Relaxed point defects in ThLa7Sc8O24 (P1)

Each is one defect in a periodic cell, named by the atoms that it adds and removes. Nearby atoms may have rearranged, and its site needn't be the most stable one. Unless it was free, the lattice is the bulk crystal's, which may come from another functional.

One O vacancy (La14O47Sc16Th2, net moment 2 μB), relaxed in r2SCAN:
79
Lattice="-7.9902 0.0609 -8.1919 0.1997 -8.1306 -8.0724 0.1853 -24.5268 -7.9357" pbc="T T T"
O -7.305 -30.108 -22.141
Sc -7.698 -22.401 -20.202
Sc -7.685 -26.456 -20.09
O -7.481 -20.308 -19.655
O -5.641 -26.057 -19.628
La -5.423 -28.525 -18.28
O -3.352 -30.143 -18.1
Sc -5.83 -25.096 -17.702
O -4.096 -24.511 -16.709
O -5.717 -18.716 -16.617
O -5.725 -26.919 -16.481
O -5.636 -21.647 -16.365
Th -7.677 -14.354 -16.409
Th -7.695 -22.551 -16.305
Sc -3.745 -22.435 -16.13
Sc -7.792 -18.339 -16.124
Sc -3.659 -26.577 -16.02
O -7.045 -24.653 -15.768
O -6.996 -16.438 -15.835
O -1.661 -26.039 -15.676
O -3.358 -20.37 -15.56
La -5.624 -12.166 -14.32
La -5.628 -20.404 -14.216
O -4.142 -14.714 -14.179
O -7.522 -13.743 -14.17
La -1.459 -28.541 -14.084
O -4.2 -22.875 -14.089
O -7.458 -18.804 -14.075
O -4.148 -17.979 -14.077
O -7.465 -10.603 -14.141
La -1.944 -24.463 -13.867
La -5.868 -8.16 -13.842
La -5.877 -16.327 -13.72
O 0.043 -24.491 -12.567
O -1.795 -22.04 -12.565
O -4.214 -12.171 -12.38
O -4.234 -20.382 -12.278
O -1.732 -18.709 -12.347
Sc -3.834 -14.257 -12.118
Sc -3.774 -10.152 -12.12
Sc -7.89 -10.105 -12.084
Sc -3.774 -22.444 -12.046
Sc -3.785 -18.353 -12.049
O -3.333 -16.298 -11.885
O -5.879 -14.524 -11.878
O -3.337 -24.487 -11.816
O -7.649 -4.002 -11.656
O -5.831 -9.752 -11.633
La -1.728 -12.236 -10.36
La -1.716 -20.426 -10.278
La -5.622 -12.217 -10.315
O -0.624 -22.698 -10.175
O -0.702 -14.494 -10.237
O -3.57 -13.806 -10.09
O -3.456 -10.551 -10.086
O -3.457 -18.742 -10.01
O -0.047 -26.024 -9.88
O -0.046 -17.799 -9.948
La -2.103 -16.411 -9.854
La -2.073 -8.219 -9.93
Sc -5.999 -8.741 -9.749
O -4.271 -8.189 -8.73
O -0.414 -20.373 -8.265
O -0.409 -12.186 -8.348
O -5.817 -5.3 -8.312
Sc -3.938 -6.124 -8.136
Sc -3.878 -10.253 -8.021
Sc 0.176 -10.213 -7.997
O -1.949 -6.69 -7.776
O -1.96 -14.878 -7.688
O -1.87 -9.722 -7.675
O -3.533 -4.037 -7.57
La -1.642 -12.219 -6.089
O -4.311 -1.651 -6.075
La -2.161 -8.136 -5.867
O -0.149 -8.157 -4.564
O -1.987 -5.708 -4.56
O -1.914 -2.381 -4.338
Sc 0.037 -6.157 -3.987
